Relaxed surfaces of Ga2MgGeN4 (Pmn21)

Miller indices refer to the conventional cell with roughly a = 6.5 Å, b = 5.5 Å, c = 5.2 Å. A slab's termination, or an adsorbate's site, needn't be the most stable one. Unless it was free, the lattice is the bulk crystal's, which may come from another functional.

A (110) slab (12 Ga, 6 Ge, 6 Mg and 24 N atoms), relaxed in r2SCAN:
48
Lattice="5.1788 0 0 0 8.4997 0 0 0 26.1833" pbc="T T F"
Mg 2.551 1.79 7.185
N 0.557 1.904 7.205
N 3.254 8.474 7.565
Ga 5.062 0.25 7.729
N 0.662 4.792 8.291
Ge 0.032 3.075 8.505
Ga 2.486 4.786 8.516
N 3.326 3.113 8.59
N 0.732 7.794 9.14
Ge 2.595 7.872 9.138
N 3.244 6.158 9.531
Ga 0.005 6.06 9.562
N 0.636 2.501 10.213
Ga 2.584 2.362 10.294
N 3.111 0.502 10.578
Mg 0.037 0.573 10.661
N 0.522 5.503 11.413
Mg 2.622 5.466 11.407
N 3.23 3.517 11.729
Ga 0.007 3.617 11.658
Ga 2.594 8.452 12.386
N 0.648 8.365 12.489
Ge 0.001 6.655 12.796
N 3.317 6.717 12.87
N 0.727 2.885 13.314
Ge 2.59 2.946 13.387
N 3.237 1.236 13.695
Ga 0.004 1.149 13.798
Ga 2.597 5.985 14.525
N 0.641 6.085 14.454
Mg 0.032 4.135 14.776
N 3.112 4.098 14.77
Mg 2.627 0.528 15.522
N 0.522 0.6 15.605
Ga 5.174 7.24 15.889
N 3.225 7.1 15.971
Ga 2.595 3.541 16.621
N 0.654 3.443 16.653
Ge 0.006 1.729 17.045
N 3.322 1.807 17.043
N 0.737 6.489 17.594
Ga 5.075 4.816 17.668
Ge 2.622 6.526 17.678
N 3.252 4.81 17.892
Ga 2.472 0.851 18.455
N 0.665 1.128 18.618
N 3.147 7.698 18.978
Mg 5.14 7.811 18.998

A (101) slab (24 Ga, 12 Ge, 12 Mg and 48 N atoms), relaxed in r2SCAN with the first 36 atoms held:
96
Lattice="8.2911 0 0 0 11.0134 0 0 0 26.4528" pbc="T T F"
Mg 0.894 0.903 11.204
Mg 5.039 4.603 11.204
Mg 0.894 6.41 11.204
Mg 5.039 10.11 11.204
N 4.608 1.05 11.743
N 0.463 4.457 11.743
N 4.608 6.556 11.743
N 0.463 9.964 11.743
Ga 6.328 1.831 12.196
Ga 2.182 3.676 12.196
Ga 6.328 7.338 12.196
Ga 2.182 9.183 12.196
N 1.866 1.844 12.763
N 6.011 3.663 12.763
N 1.866 7.351 12.763
N 6.011 9.169 12.763
Ge 3.444 0.968 13.199
Ge 7.589 4.539 13.199
Ge 3.444 6.475 13.199
Ge 7.589 10.045 13.199
N 7.26 0.828 13.61
N 3.115 4.678 13.61
N 7.26 6.335 13.61
N 3.115 10.185 13.61
Ga 0.554 1.831 14.209
Ga 4.7 3.676 14.209
Ga 0.554 7.338 14.209
Ga 4.7 9.183 14.209
N 4.216 1.844 14.643
N 0.07 3.663 14.643
N 4.216 7.351 14.643
N 0.07 9.169 14.643
Mg 5.95 0.903 15.249
Mg 1.805 4.603 15.249
Mg 5.95 6.41 15.249
Mg 1.805 10.11 15.249
N 7.661 1.84 7.648
Mg 7.922 4.175 7.571
Mg 3.776 6.838 7.571
N 3.515 9.174 7.648
N 3.752 4.781 7.721
N 7.898 6.232 7.721
Ga 1.062 1.772 8.386
Ga 5.073 3.678 8.366
Ga 0.928 7.335 8.366
Ga 5.207 9.241 8.386
N 4.975 1.873 8.721
N 0.829 9.141 8.721
N 1.073 3.641 8.832
N 5.219 7.372 8.832
Ge 6.613 1.132 8.985
Ge 2.467 9.881 8.985
Ge 2.583 4.604 9.127
Ge 6.728 6.41 9.127
N 2.179 0.714 9.475
N 6.395 4.584 9.506
N 2.249 6.43 9.506
N 6.325 10.3 9.475
Ga 3.732 1.77 10.132
Ga 7.878 9.243 10.132
Ga 7.959 3.608 10.225
Ga 3.813 7.405 10.225
N 7.435 1.804 10.606
N 3.318 3.663 10.605
N 7.463 7.351 10.605
N 3.29 9.209 10.606
N 1.377 1.025 15.784
N 5.467 4.428 15.841
N 1.322 6.585 15.841
N 5.522 9.988 15.784
Ga 3.077 1.803 16.191
Ga 7.216 3.749 16.222
Ga 3.07 7.265 16.222
Ga 7.222 9.21 16.191
N 7.03 1.862 16.816
N 2.704 3.635 16.802
N 6.849 7.378 16.802
N 2.884 9.151 16.816
Ge 0.326 0.991 17.351
Ge 4.293 4.477 17.363
Ge 0.148 6.537 17.363
Ge 4.471 10.023 17.351
N 8.074 4.761 17.644
N 3.928 6.252 17.644
N 4.125 0.802 17.664
N 8.271 10.212 17.664
Ga 5.613 2.016 18
Ga 1.161 3.619 17.991
Ga 5.306 7.395 17.991
Ga 1.467 8.998 18
N 1.143 1.908 18.72
N 5.289 9.105 18.72
N 4.702 3.387 18.799
N 0.556 7.627 18.799
Mg 3.135 2 19
Mg 7.28 9.014 19

A (012) slab (20 Ga, 10 Ge, 10 Mg and 40 N atoms), relaxed in r2SCAN with the first 30 atoms held:
80
Lattice="6.4747 0 0 0 12.1703 0 0 0 25.7708" pbc="T T F"
Ge 3.237 4.104 10.89
Mg 0 4.177 10.894
Ga 1.612 9.41 11.261
Ga 4.863 9.41 11.261
N 0 10.54 11.307
N 3.237 10.424 11.581
N 1.733 3.586 11.847
N 4.742 3.586 11.847
Ga 1.626 1.655 12.046
Ga 4.849 1.655 12.046
Ge 0 6.958 12.409
Mg 3.237 6.914 12.468
N 1.505 8.025 12.62
N 4.97 8.025 12.62
N 3.237 0.97 12.945
N 0 1.255 13.031
Ge 3.237 11.291 13.233
Mg 0 11.364 13.237
Ga 1.612 4.427 13.604
Ga 4.863 4.427 13.604
N 0 5.556 13.65
N 3.237 5.441 13.924
N 1.733 10.773 14.19
N 4.742 10.773 14.19
Ga 1.626 8.842 14.389
Ga 4.849 8.842 14.389
Mg 3.237 1.931 14.812
Ge 0 1.975 14.753
N 1.505 3.042 14.964
N 4.97 3.042 14.964
N 2.491 1.35 7.247
N 3.984 1.35 7.247
Ga 1.753 11.85 7.661
Ga 4.721 11.85 7.661
Mg 3.237 4.838 7.899
Ge 0 4.906 8.005
N 1.522 5.763 7.959
N 4.953 5.763 7.959
N 0 11.294 8.228
N 3.237 10.848 8.281
Ge 3.237 8.941 8.394
Mg 0 9.239 8.69
Ga 1.696 2.25 8.832
Ga 4.779 2.25 8.832
N 0 3.21 8.777
N 3.237 3.286 9.247
N 1.724 8.577 9.479
N 4.75 8.577 9.479
Ga 1.625 6.645 9.685
Ga 4.85 6.645 9.685
Ge 0 11.981 10.121
N 1.514 0.837 10.233
N 4.96 0.837 10.233
Mg 3.237 11.893 10.221
N 3.237 5.964 10.589
N 0 6.228 10.675
N 3.237 8.108 15.188
N 0 8.472 15.358
Ge 3.237 6.293 15.579
Mg 0 6.414 15.609
N 0 0.521 15.955
Ga 1.625 11.534 15.978
Ga 4.85 11.534 15.978
N 3.237 0.446 16.212
N 1.726 5.758 16.536
N 4.748 5.758 16.536
Ga 1.564 3.837 16.807
Ga 4.911 3.837 16.807
Ge 0 9.239 17.146
N 1.494 10.263 17.343
N 4.98 10.263 17.343
N 3.237 3.097 17.46
N 0 3.274 17.71
Mg 0 1.32 17.809
Ge 3.237 1.349 17.847
Mg 3.237 9.484 17.937
Ga 1.684 6.921 18.079
Ga 4.79 6.921 18.079
N 0 7.713 18.234
N 3.237 7.619 18.715

A (010) slab (8 Ga, 4 Ge, 4 Mg and 16 N atoms), relaxed in r2SCAN:
32
Lattice="5.1788 0 0 0 6.4747 0 0 0 23.515" pbc="T T F"
N 3.252 1.534 7.214
N 3.252 4.94 7.214
Ga 5.041 1.596 7.455
Ga 5.041 4.879 7.455
N 0.764 0 7.925
Ge 2.644 0 7.951
Mg 2.613 3.237 8.018
N 0.558 3.237 8.172
N 3.107 0 9.834
Mg 0.031 0 9.962
Ge 5.17 3.237 10.015
N 3.316 3.237 10.053
Ga 2.604 1.603 10.809
N 0.65 1.733 10.85
N 0.65 4.742 10.85
Ga 2.604 4.871 10.809
N 3.24 1.505 12.665
Ga 0.014 1.634 12.706
Ga 0.014 4.841 12.706
N 3.24 4.97 12.665
N 0.726 0 13.462
Ge 2.58 0 13.5
Mg 2.621 3.237 13.553
N 0.518 3.237 13.68
N 3.148 0 15.343
Mg 0.023 0 15.496
Ge 0.055 3.237 15.564
N 3.353 3.237 15.59
Ga 2.452 1.641 16.06
Ga 2.452 4.833 16.06
N 0.662 1.703 16.301
N 0.662 4.772 16.301

A (012) slab (20 Ga, 10 Ge, 10 Mg and 40 N atoms), relaxed in r2SCAN with the first 32 atoms held:
80
Lattice="6.4747 0 0 0 12.1703 0 0 0 25.6695" pbc="T T F"
Mg 3.237 6.914 10.711
Ge 0 6.958 10.652
N 1.505 8.025 10.863
N 4.97 8.025 10.863
N 3.237 0.97 11.188
N 0 1.255 11.273
Ge 3.237 11.291 11.476
Mg 0 11.364 11.48
Ga 1.612 4.427 11.847
Ga 4.863 4.427 11.847
N 0 5.556 11.893
N 3.237 5.441 12.167
N 1.733 10.773 12.432
N 4.742 10.773 12.432
Ga 1.626 8.842 12.632
Ga 4.849 8.842 12.632
Ge 0 1.975 12.995
Mg 3.237 1.931 13.054
N 1.505 3.042 13.206
N 4.97 3.042 13.206
N 3.237 8.157 13.531
N 0 8.442 13.617
Ge 3.237 6.308 13.819
Mg 0 6.381 13.823
N 0 0.573 14.236
Ga 1.612 11.614 14.19
Ga 4.863 11.614 14.19
N 3.237 0.457 14.51
N 1.733 5.789 14.776
N 4.742 5.789 14.776
Ga 1.626 3.859 14.975
Ga 4.849 3.859 14.975
N 0 3.321 7.174
Ga 1.528 2.361 7.429
Ga 4.946 2.361 7.429
N 3.237 3.134 7.495
N 2.508 8.536 7.891
N 3.967 8.536 7.891
Ge 0 11.805 8.06
Ga 1.741 6.853 8.179
Ga 4.733 6.853 8.179
N 1.495 0.766 8.49
N 4.979 0.766 8.49
Mg 3.237 11.97 8.509
N 3.237 5.868 8.825
N 0 6.36 8.797
Mg 0 4.245 9.023
Ge 3.237 4.03 9.107
N 0 10.443 9.448
Ga 1.661 9.436 9.483
Ga 4.814 9.436 9.483
N 3.237 10.467 9.84
N 1.704 3.592 10.053
N 4.771 3.592 10.053
Ga 1.606 1.636 10.296
Ga 4.869 1.636 10.296
Ge 0 9.184 15.357
Mg 3.237 9.191 15.473
N 1.494 10.228 15.524
N 4.981 10.228 15.524
N 3.237 3.167 15.856
N 0 3.466 15.954
Ge 3.237 1.284 16.211
Mg 0 1.404 16.254
Ga 1.65 6.603 16.555
Ga 4.824 6.603 16.555
N 0 7.702 16.578
N 3.237 7.646 16.833
N 1.716 0.798 17.056
N 4.759 0.798 17.056
Ga 1.58 11.125 17.397
Ga 4.895 11.125 17.397
Ge 0 4.496 17.481
Mg 3.237 4.178 17.67
N 1.547 5.224 17.904
N 4.928 5.224 17.904
N 3.237 10.28 17.979
N 0 10.477 18.226
Mg 0 8.554 18.411
Ge 3.237 8.576 18.497

A (210) slab (16 Ga, 8 Ge, 8 Mg and 32 N atoms), relaxed in r2SCAN:
64
Lattice="5.1788 0 0 0 12.7756 0 0 0 23.8108" pbc="T T F"
N 0.653 10.509 7.134
Mg 2.565 0.823 7.33
N 0.569 0.917 7.338
N 0.702 7.115 7.251
N 0.652 3.967 7.383
Ga 2.399 10.411 7.52
Ga 2.465 4.02 7.584
Ge 2.402 7.193 7.554
Mg 0.007 8.854 8.02
Ga 0.02 5.592 8.128
N 3.261 5.667 8.056
N 3.148 8.732 8.146
Ga 0.054 12.022 8.073
Ge 0.043 2.409 8.173
N 3.334 2.508 8.245
N 3.273 11.931 8.27
N 0.647 2.476 9.972
N 0.742 11.877 9.99
Ge 2.591 11.951 10.032
Ga 2.583 2.364 10.089
Mg 2.621 5.6 10.131
N 0.521 5.665 10.085
N 0.644 8.742 10.107
Ga 2.581 8.807 10.106
N 3.138 0.713 10.941
Mg 0.051 0.765 10.947
N 3.253 10.429 10.874
Ga 0.011 3.985 10.961
Ge 0.009 7.231 10.968
N 3.32 7.29 11.033
Ga 0.025 10.385 10.951
N 3.238 3.903 11.084
N 0.649 7.232 12.726
N 0.73 3.845 12.778
Ge 2.599 3.904 12.843
Ga 2.6 7.15 12.849
N 0.664 0.706 12.937
Ga 2.615 0.75 12.86
N 0.549 10.422 12.87
Mg 2.641 10.37 12.864
Ga 5.17 2.328 13.704
N 3.233 2.393 13.704
Mg 0.032 5.535 13.68
N 3.111 5.47 13.726
Ga 5.172 8.771 13.722
N 3.236 8.659 13.838
Ge 0.002 11.959 13.779
N 3.332 12.034 13.821
N 0.684 11.979 15.541
N 0.745 8.627 15.566
Ge 2.632 8.726 15.638
N 0.559 2.402 15.665
Ga 2.61 5.543 15.683
Ga 2.643 11.889 15.738
Mg 2.597 2.281 15.79
N 0.671 5.468 15.755
Ga 5.054 7.115 16.227
Ga 4.989 0.724 16.291
Ge 4.991 3.942 16.257
N 3.241 7.168 16.427
N 3.159 10.218 16.473
Mg 5.154 10.312 16.481
N 3.291 4.02 16.56
N 3.242 0.626 16.677

A (100) slab (8 Ga, 4 Ge, 4 Mg and 16 N atoms), relaxed in r2SCAN with the first 16 atoms held:
32
Lattice="5.1788 0 0 0 5.5067 0 0 0 25.7648" pbc="T T F"
N 3.227 3.663 10.397
Ga 2.586 1.831 10.505
Ga 5.175 3.676 10.518
N 0.637 1.844 10.626
N 3.307 1.05 12.13
Ge 5.171 0.968 12.13
Mg 2.616 4.603 12.13
N 0.519 4.678 12.13
N 0.637 1.844 13.635
Ga 5.175 3.676 13.742
Ga 2.586 1.831 13.756
N 3.227 3.663 13.863
N 3.108 0.828 15.368
Mg 0.027 0.903 15.368
N 0.717 4.457 15.368
Ge 2.582 4.539 15.368
N 0.655 1.81 7.12
N 3.267 3.652 7.395
Ga 2.429 1.964 7.475
Ga 5.107 3.443 7.476
Mg 0.028 0.875 8.82
N 3.126 0.825 8.884
N 0.732 4.467 8.893
Ge 2.596 4.546 8.867
N 3.225 3.663 16.889
Ga 2.605 1.832 17.013
Ga 5.172 3.672 17.021
N 0.662 1.864 17.133
Ge 5.036 0.752 18.336
N 3.312 1.01 18.584
N 0.55 4.646 18.596
Mg 2.556 4.647 18.588

A (112) slab (20 Ga, 10 Ge, 10 Mg and 40 N atoms), relaxed in r2SCAN with the first 29 atoms held:
80
Lattice="8.4997 0 0 -1.3645 9.8592 0 0 0 25.1861" pbc="T T F"
Ga 3.609 2.852 10.824
N 1.638 8.884 10.758
N 0.049 3.72 11.042
Ge 0.474 7.443 11.029
Ge 0.627 1.984 11.355
N 7.26 8.043 11.416
Ga 5.992 6.578 11.567
N 5.354 2.841 11.678
Ga 6.086 1.06 11.93
N 4.248 7.347 11.94
N 2.341 2.061 12.066
Mg 2.982 5.718 12.134
N 1.053 6.384 12.44
Mg 3.051 0.175 12.513
N 7.963 1.096 12.522
Ga -0.052 4.801 12.664
N 6.57 5.314 12.961
Ga 7.177 9.142 13.027
N 4.981 0.15 13.245
Ge 5.406 3.873 13.232
N 3.693 4.474 13.619
Ge 4.195 8.273 13.559
Ga 2.424 3.009 13.77
N 0.422 9.131 13.881
N 0.68 3.777 14.143
Ga 1.154 7.35 14.134
Mg 7.914 2.149 14.337
N 5.908 8.351 14.269
N 5.985 2.815 14.643
Ga 6.225 4.336 7.489
N 4.375 4.599 7.553
N 3.385 9.64 7.626
Mg 2.989 3.236 7.81
Ga 4.788 8.157 7.842
N 2.153 9.302 7.772
N 1.088 3.675 7.993
N 6.573 8.157 8.073
Mg 1.708 7.317 8.175
Ga 0.001 2.313 8.463
N 6.615 2.553 8.453
Ga 7.139 6.398 8.553
Ge 5.379 1.236 8.854
N 3.57 7.174 8.893
N 3.705 1.866 9.2
Ge 4.213 5.46 9.158
Ga 2.53 0.378 9.382
N 0.405 6.434 9.424
N 0.723 1.007 9.696
Ga 1.15 4.618 9.659
Mg 6.602 9.243 9.842
N 5.909 5.598 9.917
N 5.989 0.087 10.19
N 3.01 4.651 10.333
Mg 6.618 3.758 10.378
Ga 3.513 8.35 10.495
Mg 6.624 6.442 14.717
N 3.032 7.39 14.726
Ga 4.869 1.235 14.88
N 3.004 1.737 15.173
Ga 3.548 5.56 15.284
N 0.06 6.412 15.446
Ge 1.903 0.269 15.477
N 0.148 0.873 15.819
Ge 0.685 4.688 15.803
Ga 5.995 9.252 15.989
N 5.355 5.554 16.078
N 5.611 0.157 16.354
Ga 6.081 3.829 16.402
N 2.349 4.691 16.441
Mg 2.931 8.381 16.706
Mg 3.19 2.974 16.859
N 7.967 3.814 16.898
Ga -0.124 7.7 16.855
N 1.072 9.093 16.854
Ga 8.209 2.026 17.245
N 6.612 7.994 17.32
Ge 5.247 6.801 17.455
N 4.985 2.804 17.639
Ge 5.925 1.33 17.745
N 3.744 7.245 18.148

A (113) slab (28 Ga, 14 Ge, 14 Mg and 56 N atoms), relaxed in r2SCAN with the first 41 atoms held:
112
Lattice="8.4997 0 0 2.2032 13.6082 0 0 0 25.3718" pbc="T T F"
Ga 1.154 4.539 10.799
N 8.921 6.338 10.838
Ge 4.042 10.984 10.943
N 5.206 12.45 10.909
N 5.908 5.505 11.095
Mg 6.619 3.572 11.23
Ga 9.56 10.044 11.334
N 3.031 4.478 11.389
N 2.328 11.513 11.422
Ga 3.609 2.608 11.594
Mg 6.55 9.103 11.754
N 7.815 10.741 11.826
N 8.548 3.428 11.949
Ge 0.627 1.665 11.978
Ga 3.516 8.112 12.129
N 4.621 9.711 12.164
Ga 6.086 0.66 12.395
N 5.354 2.459 12.435
Ge 8.974 7.105 12.539
N 1.638 8.57 12.505
N 2.341 1.626 12.691
Mg 5.255 13.301 12.827
Ga 5.992 6.164 12.93
N 7.963 0.599 12.985
N 7.26 7.634 13.018
Ga 2.245 12.337 13.19
Mg 2.982 5.224 13.35
N 4.248 6.862 13.423
N 7.184 13.158 13.546
Ge 7.763 11.394 13.574
Ga 8.448 4.233 13.725
N 1.053 5.832 13.76
Ga 4.721 10.389 13.992
N 3.989 12.188 14.031
Ge 5.406 3.225 14.135
N 6.57 4.691 14.101
N 9.476 11.355 14.287
Mg 1.687 9.422 14.423
Ga 2.424 2.285 14.527
N 3.693 3.755 14.615
N 6.599 10.328 14.582
N 10.245 11.377 7.239
N 3.759 8.306 7.528
Ga 3.342 6.529 7.592
Ge 2.77 12.834 7.552
N 1.503 6.425 7.745
Ga 8.629 12.524 7.731
N 4.942 0.06 7.764
N 4.374 13.37 7.874
Ge 8.885 5.135 8.023
Mg 5.789 12.06 7.972
N 7.79 0.328 8.098
Ga 2.58 9.87 8.129
N 7.179 5.602 8.239
Ga 5.922 4.272 8.454
N 4.155 4.966 8.541
Mg 2.922 3.29 8.679
N 7.425 11.171 8.732
N 0.925 3.602 8.838
Ga 8.238 2.001 8.936
Ge 7.876 9.498 9.049
Ga 4.746 8.564 9.144
Ge 5.265 1.112 9.201
N 6.417 2.662 9.248
N 4.125 10.365 9.217
N 9.605 9.297 9.451
Mg 1.698 7.402 9.622
Ga 2.372 0.336 9.713
N 6.636 8.347 9.713
N 3.639 1.804 9.807
Ga 7.171 6.504 9.997
N 0.688 1.029 10.304
N 3.649 7.336 10.346
Mg 10.097 13.085 10.269
Ge 4.178 5.595 10.418
N 5.949 0.003 10.585
Ga 7.079 12.026 10.58
Ga 7.15 8.489 14.776
Mg 7.948 1.383 14.86
N 0.677 2.955 14.984
N 3.6 9.283 15.117
Ge 4.136 7.53 15.182
Ga 4.938 0.383 15.383
N 5.982 2.035 15.429
N 8.911 8.267 15.612
N 3.039 0.743 15.703
Ga 1.104 6.424 15.692
Ge 4.099 12.825 15.787
N 5.893 7.532 15.877
Mg 6.602 5.652 16.056
N 2.99 6.371 16.15
Ga 9.646 11.953 16.12
N 2.365 13.485 16.185
Ga 3.469 4.442 16.404
N 8.453 5.314 16.692
Ge 9.06 3.63 16.807
N 8.12 13.028 16.815
N 4.675 11.645 17.012
Ga 6.114 3.188 17.132
Ge 8.891 9.337 17.095
Ga 3.583 10.021 17.075
N 1.717 10.505 17.23
Mg 6.673 11.506 17.163
Ga 7.354 0.669 17.34
N 5.149 4.726 17.292
Mg 2.496 1.518 17.459
N 2.245 3.43 17.475
Ga 5.923 8.623 17.516
N 7.729 2.46 17.738
Mg 4.033 6.599 17.911
N 7.362 9.712 17.863
N 4.232 8.575 18.172

A (013) slab (28 Ga, 14 Ge, 14 Mg and 56 N atoms), relaxed in r2SCAN with the first 41 atoms held:
112
Lattice="6.4747 0 0 0 17.3129 0 0 0 25.6945" pbc="T T F"
N 1.505 7.979 10.808
N 4.97 7.979 10.808
Ga 1.626 13.804 11.024
Ga 4.849 13.804 11.024
N 1.733 15.744 11.088
N 4.742 15.744 11.088
Ga 1.612 4.281 11.296
Ga 4.863 4.281 11.296
N 0 5.394 11.494
N 3.237 5.242 11.75
N 3.237 13.004 11.822
Ge 3.237 11.132 11.857
Mg 0 11.204 11.871
N 0 13.274 11.946
Ge 0 1.696 12.102
Mg 3.237 1.645 12.154
N 1.505 2.725 12.455
N 4.97 2.725 12.455
Ga 1.626 8.55 12.671
Ga 4.849 8.55 12.671
N 1.733 10.489 12.735
N 4.742 10.489 12.735
Ga 1.612 16.339 12.943
Ga 4.863 16.339 12.943
N 0 0.139 13.141
N 3.237 17.3 13.397
Mg 0 5.95 13.518
Ge 3.237 5.878 13.505
N 3.237 7.749 13.469
N 0 8.02 13.593
Ge 0 13.754 13.749
Mg 3.237 13.703 13.801
N 1.505 14.783 14.102
N 4.97 14.783 14.102
Ga 1.626 3.295 14.318
Ga 4.849 3.295 14.318
N 1.733 5.235 14.382
N 4.742 5.235 14.382
Ga 1.612 11.085 14.59
Ga 4.863 11.085 14.59
N 0 12.198 14.789
Mg 3.237 0.278 7.429
Ge 0 0.329 7.518
N 1.523 1.145 7.536
N 4.952 1.145 7.536
N 2.512 8.917 7.942
N 3.963 8.917 7.942
Ga 1.762 7.195 8.076
Ga 4.713 7.195 8.076
N 0 15.848 8.082
Ge 3.237 4.203 8.253
Ge 0 12.071 8.398
Ga 1.583 14.87 8.352
Ga 4.891 14.87 8.352
N 3.237 15.784 8.409
N 3.237 6.132 8.558
N 0 6.602 8.561
Mg 0 4.513 8.76
Mg 3.237 12.2 9.038
N 1.502 13.203 9.117
N 4.973 13.203 9.117
Ga 1.614 1.843 9.362
Ga 4.861 1.843 9.362
N 1.731 3.738 9.417
N 4.744 3.738 9.417
Ga 1.651 9.585 9.633
Ga 4.824 9.585 9.633
N 0 10.605 9.724
N 3.237 0.983 10.134
N 3.237 10.542 10.13
N 0 1.237 10.273
Ge 3.237 16.463 10.275
Mg 0 16.554 10.423
Ge 0 6.983 10.534
Mg 3.237 6.88 10.609
N 3.237 2.478 14.998
N 3.237 12.017 14.962
Ge 3.237 0.642 15.156
Mg 0 0.718 15.233
N 0 2.798 15.232
Ge 0 8.486 15.419
Mg 3.237 8.478 15.495
N 1.497 9.507 15.711
N 4.978 9.507 15.711
Ga 1.634 15.334 16.046
Ga 4.84 15.334 16.046
N 1.743 17.286 16.016
N 4.732 17.286 16.016
Ga 1.625 5.733 16.246
Ga 4.849 5.733 16.246
N 0 6.869 16.378
N 3.237 6.764 16.62
N 3.237 14.473 16.614
N 0 14.78 16.747
Ge 3.237 12.631 16.786
Mg 0 12.795 16.971
Ge 0 3.315 17.111
N 1.49 4.31 17.455
N 4.985 4.31 17.455
N 1.721 11.927 17.501
N 4.754 11.927 17.501
Ga 1.691 0.896 17.714
Ga 4.784 0.896 17.714
Ga 1.575 10.067 17.68
Ga 4.9 10.067 17.68
Mg 3.237 3.461 17.945
N 0 1.649 17.969
N 3.237 9.195 18.197
Mg 0 7.317 18.335
N 3.237 1.506 18.448
Ge 3.237 7.423 18.359
N 0 9.277 18.395

A (001) slab (16 Ga, 8 Ge, 8 Mg and 32 N atoms), relaxed in r2SCAN with the first 24 atoms held:
64
Lattice="5.5067 0 0 0 12.9493 0 0 0 24.6777" pbc="T T F"
Ge 4.539 0 11.614
Ga 1.831 1.612 11.618
Mg 4.603 3.237 11.649
Ga 1.831 4.863 11.618
Ge 4.539 6.475 11.614
Ga 1.831 8.086 11.618
Mg 4.603 9.712 11.649
Ga 1.831 11.338 11.618
N 0.828 0 12.14
N 0.828 6.475 12.14
N 3.663 1.505 12.259
N 1.05 3.237 12.339
N 3.663 4.97 12.259
N 3.663 7.979 12.259
N 1.05 9.712 12.339
N 3.663 11.445 12.259
Mg 0.903 0 14.238
Ga 3.676 1.626 14.207
Ge 0.968 3.237 14.203
Ga 3.676 4.849 14.207
Mg 0.903 6.475 14.238
Ga 3.676 8.1 14.207
Ge 0.968 9.712 14.203
Ga 3.676 11.324 14.207
N 2.721 9.712 7.747
Ge 0.996 3.237 8.616
Ga 3.633 8.329 8.919
Ga 3.633 11.095 8.919
Ge 1.246 9.712 8.973
Ga 3.649 1.651 9.34
Ga 3.649 4.824 9.34
Mg 0.911 6.481 9.313
Mg 0.911 12.943 9.313
N 4.661 3.237 9.474
N 4.921 9.712 9.477
N 1.81 1.747 9.616
N 1.81 4.728 9.616
N 4.433 6.528 9.609
N 4.433 12.896 9.609
N 1.883 8.141 9.734
N 1.883 11.283 9.734
N 4.668 3.237 14.637
N 4.684 9.712 14.701
N 1.842 1.723 14.764
N 1.842 4.752 14.764
N 4.466 6.484 14.83
N 1.839 8.221 14.83
N 1.839 11.203 14.83
N 4.466 12.94 14.83
Ga 2.014 7.727 16.727
Ga 2.014 11.697 16.727
Ga 1.828 1.63 16.84
Ga 1.828 4.844 16.84
Ge 4.563 6.482 16.771
Mg 4.378 9.712 16.783
Ge 4.563 12.942 16.771
Mg 4.563 3.237 16.916
N 0.821 0.028 17.202
N 3.659 1.495 17.174
N 1.004 3.237 17.227
N 3.659 4.98 17.174
N 0.821 6.446 17.202
N 3.706 7.987 17.334
N 3.706 11.437 17.334

A (120) slab (20 Ga, 10 Ge, 10 Mg and 40 N atoms), relaxed in r2SCAN:
80
Lattice="5.1788 0 0 0 14.0716 0 0 0 27.8302" pbc="T T F"
N 3.265 0.731 7.177
Ga 5.065 0.937 7.405
Mg 2.559 2.565 7.378
N 0.568 2.669 7.439
N 3.25 11.964 8.409
N 0.76 13.643 8.438
Ge 2.639 13.669 8.448
Ga 5.043 12.005 8.652
Ge 0.033 3.41 9.018
N 3.329 3.424 9.109
N 0.662 5.114 9.345
Ga 2.486 5.032 9.557
N 3.239 8.805 9.789
Mg 2.608 10.708 9.815
Ga 5.036 8.974 9.997
N 0.548 10.761 9.965
N 3.108 0.334 10.193
Mg 0.042 0.397 10.303
Ga 2.59 2.177 10.497
N 0.641 2.354 10.473
Ga 0.003 5.915 10.95
N 3.242 6.018 10.956
N 0.734 7.712 11.082
Ge 2.601 7.769 11.118
N 3.311 11.494 11.701
Ge 5.168 11.483 11.66
Ga 2.606 13.309 11.723
N 0.648 13.198 11.81
N 3.233 2.844 12.225
Ga 0.007 2.963 12.188
N 0.524 4.835 12.542
Mg 2.622 4.79 12.526
N 3.108 8.417 12.824
Mg 0.032 8.449 12.928
N 0.644 10.424 13.03
Ga 2.6 10.303 13.056
N 3.236 0.06 13.382
N 0.729 1.749 13.531
Ga 0.003 14.024 13.457
Ge 2.592 1.783 13.616
Ge 0.003 5.506 14.214
N 3.318 5.54 14.299
N 0.647 7.229 14.449
Ga 2.592 7.337 14.373
N 3.234 10.937 14.8
Ga 0.011 11.058 14.774
Mg 2.621 12.912 14.903
N 0.518 12.944 15.006
Mg 0.033 2.499 15.304
N 3.114 2.454 15.289
Ga 2.597 4.326 15.642
N 0.643 4.445 15.605
N 3.238 8.163 16.02
Ga 0.017 8.052 16.108
N 0.721 9.867 16.13
Ge 2.578 9.878 16.17
Ge 0.011 13.592 16.713
N 3.323 13.649 16.748
N 0.652 1.271 16.874
Ga 2.593 1.375 16.88
Ga 0.001 5.113 17.333
N 3.23 4.935 17.357
Mg 2.632 6.892 17.528
N 0.519 6.955 17.637
Ga 2.447 12.387 17.833
N 3.137 10.599 17.865
Mg 0.018 10.652 18.016
N 0.649 12.555 18.041
Ga 5.076 2.257 18.274
N 3.251 2.175 18.485
N 0.739 3.865 18.721
Ge 2.623 3.879 18.813
Ga 2.454 9.356 19.179
Ge 0.049 7.692 19.382
N 3.35 7.717 19.392
N 0.661 9.397 19.421
N 3.158 4.62 20.391
Ga 2.475 6.352 20.425
Mg 5.148 4.724 20.453
N 0.676 6.558 20.653
